Relaxed structures: Fm-3m NdSe(100) on P-62m SrAs(10-10)

6 cells of NdSe(100) on 2 of SrAs(10-10), with [011] along [1-210]; the film is strained by −1.2% and −1.9% in the plane and +0.5% along its normal. The learned potential PET-MAD placed the film on the substrate, for up to three pairs of terminations. DFT then relaxed up to 6 Å on each side of the interface, with the rest of the substrate held and the rest of the film rigid, and the same atoms of each slab alone.

The interface (48 As, 24 Nd, 24 Se and 48 Sr atoms), relaxed in r2SCAN+rVV10:
144
Lattice="0 8.2628 0 -12.4844 0 0 0 0 51.84" pbc="T T F"
Sr -9.363 2.33 6.521
Sr -3.121 2.33 6.521
As -11.238 0.028 6.614
As -7.496 0.028 6.609
As -4.996 0.028 6.614
As -1.254 0.028 6.609
Sr -6.241 5.605 6.75
Sr 0.001 5.605 6.75
As -10.617 4.143 8.807
As -8.106 4.144 8.805
As -4.375 4.143 8.807
As -1.864 4.144 8.805
Sr -9.364 7.087 8.901
Sr -3.122 7.087 8.901
Sr -6.246 1.588 8.962
Sr -0.003 1.588 8.962
Sr -6.242 5.413 11.114
Sr 0 5.413 11.114
As -11.208 0 11.279
As -7.519 0 11.279
As -4.966 0 11.279
As -1.277 0 11.279
Sr -9.363 2.665 11.434
Sr -3.121 2.665 11.434
Sr -9.363 6.796 13.509
Sr -3.121 6.796 13.509
As -11.208 4.131 13.664
As -7.519 4.131 13.664
As -4.966 4.131 13.664
As -1.277 4.131 13.664
Sr -6.242 1.282 13.829
Sr 0 1.282 13.829
As -10.609 0 16.049
As -8.118 0 16.049
As -4.367 0 16.049
As -1.875 0 16.049
Sr -9.363 2.934 16.049
Sr -3.121 2.934 16.049
Sr -6.242 5.699 16.049
Sr 0 5.699 16.049
Sr -6.242 1.282 18.27
Sr 0 1.282 18.27
As -11.208 4.131 18.435
As -7.519 4.131 18.435
As -4.966 4.131 18.435
As -1.277 4.131 18.435
Sr -9.363 6.796 18.59
Sr -3.121 6.796 18.59
Sr -9.363 2.665 20.665
Sr -3.121 2.665 20.665
As -11.208 0 20.82
As -7.519 0 20.82
As -4.966 0 20.82
As -1.277 0 20.82
Sr -6.242 5.413 20.985
Sr 0 5.413 20.985
Sr -6.242 1.568 23.205
Sr 0 1.568 23.205
As -10.609 4.131 23.205
As -8.118 4.131 23.205
As -4.367 4.131 23.205
As -1.875 4.131 23.205
Sr -9.363 7.065 23.205
Sr -3.121 7.065 23.205
Sr -6.242 5.413 25.426
Sr 0 5.413 25.426
As -11.208 0 25.59
As -7.519 0 25.59
As -4.966 0 25.59
As -1.277 0 25.59
Sr -9.363 2.665 25.746
Sr -3.121 2.665 25.746
Sr -9.363 6.796 27.82
Sr -3.121 6.796 27.82
As -11.208 4.131 27.976
As -7.519 4.131 27.976
As -4.966 4.131 27.976
As -1.277 4.131 27.976
Sr -6.242 1.282 28.141
Sr 0 1.282 28.141
As -10.62 0.011 30.325
As -8.108 0.011 30.324
Sr -9.364 2.91 30.29
Sr -12.477 5.7 30.344
Sr -6.252 5.699 30.344
As -4.382 0.006 30.439
As -1.861 0.007 30.441
Sr -3.121 2.912 30.464
As -11.07 4.145 32.63
As -7.661 4.141 32.634
Sr -12.318 1.356 32.66
Sr -6.409 1.353 32.657
Sr -9.362 6.71 32.686
As -5.117 4.125 32.784
As -1.128 4.13 32.788
Sr -3.125 6.555 32.81
Nd -9.376 3.865 35.158
Nd -5.224 3.984 35.747
Se -11.487 1.883 35.82
Se -7.272 1.88 35.822
Se -3.139 1.886 35.832
Nd -1.054 3.982 35.758
Se -11.392 6.017 35.887
Se -7.369 6.02 35.888
Se -3.137 6.038 35.858
Nd -9.382 8.131 36.137
Nd -5.215 8.063 36.13
Nd -1.059 8.063 36.13
Se -9.38 3.951 38.793
Nd -3.137 6.051 38.846
Nd -11.475 1.879 38.866
Nd -7.285 1.879 38.869
Nd -3.138 1.886 38.864
Se -5.222 3.966 38.862
Se -1.053 3.966 38.867
Nd -11.442 6.043 38.903
Nd -7.318 6.043 38.905
Se -9.38 8.107 38.98
Se -5.223 8.092 38.977
Se -1.053 8.092 38.977
Se -11.46 1.898 41.85
Se -7.298 1.898 41.85
Se -3.137 1.898 41.85
Se -11.46 6.029 41.85
Se -7.298 6.029 41.85
Se -3.137 6.029 41.85
Nd -9.379 3.963 41.89
Nd -5.218 3.963 41.89
Nd -1.056 3.963 41.89
Nd -9.379 8.094 41.89
Nd -5.218 8.094 41.89
Nd -1.056 8.094 41.89
Nd -11.461 1.901 44.772
Nd -7.299 1.901 44.772
Nd -3.138 1.901 44.772
Nd -11.461 6.033 44.772
Nd -7.299 6.033 44.772
Nd -3.138 6.033 44.772
Se -9.379 3.967 45.112
Se -5.218 3.967 45.112
Se -1.056 3.967 45.112
Se -9.379 8.098 45.112
Se -5.218 8.098 45.112
Se -1.056 8.098 45.112

The strained slab of Fm-3m NdSe(100) alone (24 Nd and 24 Se atoms), relaxed in r2SCAN+rVV10:
48
Lattice="0 8.2628 0 -12.4844 0 0 0 0 23.04" pbc="T T F"
Se -11.463 1.894 6.769
Se -7.302 1.894 6.769
Se -3.14 1.894 6.769
Se -11.463 6.025 6.77
Se -7.302 6.025 6.77
Se -3.14 6.025 6.77
Nd -9.382 3.959 7.285
Nd -5.221 3.959 7.285
Nd -1.06 3.959 7.285
Nd -9.382 8.091 7.285
Nd -5.221 8.091 7.285
Nd -1.06 8.091 7.285
Nd -11.463 1.893 9.846
Nd -7.301 1.893 9.845
Nd -3.14 1.893 9.845
Nd -11.463 6.024 9.847
Nd -7.301 6.024 9.846
Nd -3.14 6.024 9.847
Se -9.382 3.958 10.164
Se -5.221 3.958 10.164
Se -1.059 3.958 10.164
Se -9.382 8.09 10.164
Se -5.221 8.09 10.164
Se -1.059 8.09 10.164
Se -11.462 1.892 13.02
Se -7.3 1.892 13.02
Se -3.139 1.892 13.02
Se -11.462 6.024 13.02
Se -7.3 6.024 13.02
Se -3.139 6.024 13.02
Nd -9.382 3.957 13.06
Nd -5.22 3.957 13.06
Nd -1.059 3.957 13.06
Nd -9.382 8.089 13.06
Nd -5.22 8.089 13.06
Nd -1.059 8.089 13.06
Nd -11.463 1.896 15.942
Nd -7.302 1.896 15.942
Nd -3.14 1.896 15.942
Nd -11.463 6.027 15.942
Nd -7.302 6.027 15.942
Nd -3.14 6.027 15.942
Se -9.382 3.962 16.282
Se -5.22 3.962 16.282
Se -1.059 3.962 16.282
Se -9.382 8.093 16.282
Se -5.22 8.093 16.282
Se -1.059 8.093 16.282
